Relaxed structures: C2/m NbAs2(10-1) on P-6m2 WC(11-20)

3 cells of NbAs2(10-1) on 6 of WC(11-20), with [101] along [0001]; the film is strained by −1.5% and −3.0% in the plane and +1.5% along its normal. The learned potential PET-MAD placed the film on the substrate, for up to three pairs of terminations. DFT then relaxed up to 6 Å on each side of the interface, with the rest of the substrate held and the rest of the film rigid, and the same atoms of each slab alone.

The interface (48 As, 48 C, 24 Nb and 48 W atoms), relaxed in r2SCAN+rVV10:
168
Lattice="8.4986 0 0 0 10.0629 0 0 0 40.32" pbc="T T F"
C 1.417 0.961 7.417
C 4.25 0.961 7.417
C 7.083 0.961 7.417
W 0 2.423 7.384
W 2.833 2.423 7.384
W 5.665 2.423 7.384
C 1.417 5.992 7.417
C 4.25 5.992 7.417
C 7.083 5.992 7.417
W 0 7.454 7.384
W 2.833 7.454 7.384
W 5.665 7.454 7.384
W 0.001 0.006 8.681
W 2.834 0.006 8.681
W 5.667 0.006 8.681
C 1.415 3.365 8.712
C 4.248 3.365 8.712
C 7.081 3.365 8.712
W 0.001 5.038 8.681
W 2.834 5.038 8.681
W 5.667 5.038 8.681
C 1.415 8.396 8.712
C 4.248 8.396 8.712
C 7.081 8.396 8.712
C 1.415 0.836 10.182
C 4.248 0.836 10.182
C 7.08 0.836 10.182
W 0 2.526 10.182
W 2.833 2.526 10.182
W 5.666 2.526 10.182
C 1.415 5.867 10.182
C 4.248 5.867 10.182
C 7.08 5.867 10.182
W 0 7.557 10.182
W 2.833 7.557 10.182
W 5.666 7.557 10.182
W 0.001 0 11.626
W 2.834 0 11.626
W 5.667 0 11.626
C 1.414 3.351 11.631
C 4.247 3.351 11.631
C 7.08 3.351 11.631
W 0.001 5.031 11.626
W 2.834 5.031 11.626
W 5.667 5.031 11.626
C 1.414 8.382 11.631
C 4.247 8.382 11.631
C 7.08 8.382 11.631
C 1.411 0.842 13.071
C 4.25 0.842 13.068
C 7.083 0.844 13.072
W 2.83 2.513 13.078
W 5.665 2.515 13.082
W 8.497 2.516 13.086
C 1.42 5.869 13.082
C 4.245 5.869 13.078
C 7.085 5.87 13.074
W 0.001 7.544 13.082
W 2.833 7.545 13.091
W 5.664 7.546 13.081
W 0 0.007 14.524
W 2.826 0.001 14.507
W 5.663 0.007 14.512
C 1.418 3.35 14.53
C 4.238 3.355 14.519
C 7.083 3.362 14.539
W 0.003 5.029 14.524
W 2.833 5.03 14.539
W 5.666 5.028 14.509
C 1.425 8.383 14.535
C 4.242 8.386 14.539
C 7.085 8.386 14.523
C 1.411 0.838 15.991
C 4.228 0.847 15.962
C 7.084 0.832 15.994
W 0.013 2.524 16.02
W 2.822 2.53 15.983
W 5.646 2.525 15.999
C 1.434 5.88 16.031
C 4.239 5.889 15.998
C 7.093 5.885 15.951
W 0.018 7.545 15.983
W 2.837 7.551 16.037
W 5.661 7.551 15.969
C 4.268 3.5 17.206
C 1.381 3.516 17.251
C 7.074 3.508 17.287
W 5.676 5.066 17.348
C 7.085 8.387 17.34
C 1.406 8.517 17.293
W 5.622 10.024 17.327
W 8.492 5.054 17.417
C 4.276 8.501 17.377
W 0.016 9.972 17.377
W 2.825 10.034 17.389
W 2.853 4.973 17.5
As 6.911 6.978 18.843
As 6.843 3.562 19.232
As 3.085 6.9 19.305
As 6.92 0.312 19.373
As 3.101 3.645 19.75
As 2.991 0.376 19.832
Nb 4.893 8.682 20.052
Nb 4.999 5.297 20.2
Nb 4.979 1.913 20.262
Nb 7.903 5.336 20.836
Nb 7.866 8.606 20.937
Nb 7.887 1.956 21.035
As 1.418 6.966 21.189
As 1.341 3.673 21.355
As 1.277 0.24 21.481
As 6.12 6.987 21.967
As 6.104 0.239 22.065
As 6.161 3.634 22.066
As 3.809 5.298 22.728
As 3.807 8.656 22.704
As 3.823 1.942 22.753
As 0.163 5.321 23.377
As 0.167 8.636 23.43
As 0.178 1.936 23.483
Nb 2.097 3.632 23.94
Nb 2.099 6.977 23.911
Nb 2.107 0.258 23.978
Nb 4.995 0.268 24.512
Nb 4.995 3.622 24.512
Nb 4.995 6.977 24.512
As 6.941 1.96 25.073
As 6.941 5.314 25.073
As 6.941 8.668 25.073
As 3.284 1.943 25.715
As 3.284 5.298 25.715
As 3.284 8.652 25.715
As 0.942 0.259 26.429
As 0.942 3.614 26.429
As 0.942 6.968 26.429
As 5.785 0.25 27.067
As 5.785 3.605 27.067
As 5.785 6.959 27.067
Nb 7.731 1.936 27.627
Nb 7.731 5.29 27.627
Nb 7.731 8.644 27.627
Nb 2.148 1.936 28.215
Nb 2.148 5.29 28.215
Nb 2.148 8.645 28.215
As 4.093 0.262 28.744
As 4.093 3.616 28.744
As 4.093 6.97 28.744
As 0.451 0.26 29.391
As 0.451 3.614 29.391
As 0.451 6.969 29.391
As 6.619 1.936 30.064
As 6.619 5.29 30.064
As 6.619 8.645 30.064
As 2.904 1.935 30.858
As 2.904 5.29 30.858
As 2.904 8.644 30.858
Nb 4.928 0.26 31.258
Nb 4.928 3.614 31.258
Nb 4.928 6.968 31.258
Nb 7.83 0.258 31.822
Nb 7.83 3.612 31.822
Nb 7.83 6.967 31.822
As 1.219 1.937 32.565
As 1.219 5.291 32.565
As 1.219 8.645 32.565
As 6.074 1.936 32.992
As 6.074 5.29 32.992
As 6.074 8.645 32.992

The strained slab of C2/m NbAs2(10-1) alone (48 As and 24 Nb atoms), relaxed in r2SCAN+rVV10:
72
Lattice="8.4986 0 0 0 10.0629 0 0 0 26.88" pbc="T T F"
As 6.705 0.21 6.487
As 6.705 3.564 6.487
As 6.705 6.918 6.487
As 3.066 0.21 7.019
As 3.066 3.564 7.019
As 3.066 6.918 7.019
Nb 4.933 1.887 7.678
Nb 4.933 5.241 7.678
Nb 4.933 8.595 7.678
Nb 7.838 1.887 8.235
Nb 7.838 5.241 8.235
Nb 7.838 8.595 8.235
As 1.33 0.209 8.681
As 1.33 3.563 8.681
As 1.33 6.918 8.681
As 6.135 0.209 9.425
As 6.135 3.564 9.425
As 6.135 6.918 9.425
As 3.782 1.886 10.122
As 3.782 5.241 10.122
As 3.782 8.595 10.122
As 0.114 1.886 10.777
As 0.114 5.24 10.777
As 0.114 8.595 10.777
Nb 2.049 0.208 11.3
Nb 2.049 3.562 11.3
Nb 2.049 6.917 11.3
Nb 4.956 0.21 11.883
Nb 4.956 3.564 11.883
Nb 4.956 6.918 11.883
As 6.902 1.901 12.444
As 6.902 5.256 12.444
As 6.902 8.61 12.444
As 3.246 1.885 13.086
As 3.246 5.239 13.086
As 3.246 8.593 13.086
As 0.904 0.201 13.8
As 0.904 3.555 13.8
As 0.904 6.909 13.8
As 5.746 0.192 14.438
As 5.746 3.546 14.438
As 5.746 6.9 14.438
Nb 7.692 1.877 14.999
Nb 7.692 5.232 14.999
Nb 7.692 8.586 14.999
Nb 2.11 1.878 15.586
Nb 2.11 5.232 15.586
Nb 2.11 8.586 15.586
As 4.054 0.203 16.115
As 4.054 3.558 16.115
As 4.054 6.912 16.115
As 0.412 0.202 16.762
As 0.412 3.556 16.762
As 0.412 6.91 16.762
As 6.58 1.878 17.436
As 6.58 5.232 17.436
As 6.58 8.586 17.436
As 2.865 1.877 18.229
As 2.865 5.231 18.229
As 2.865 8.585 18.229
Nb 4.89 0.201 18.63
Nb 4.89 3.555 18.63
Nb 4.89 6.91 18.63
Nb 7.792 0.2 19.193
Nb 7.792 3.554 19.193
Nb 7.792 6.908 19.193
As 1.18 1.878 19.936
As 1.18 5.233 19.936
As 1.18 8.587 19.936
As 6.035 1.877 20.363
As 6.035 5.232 20.363
As 6.035 8.586 20.363
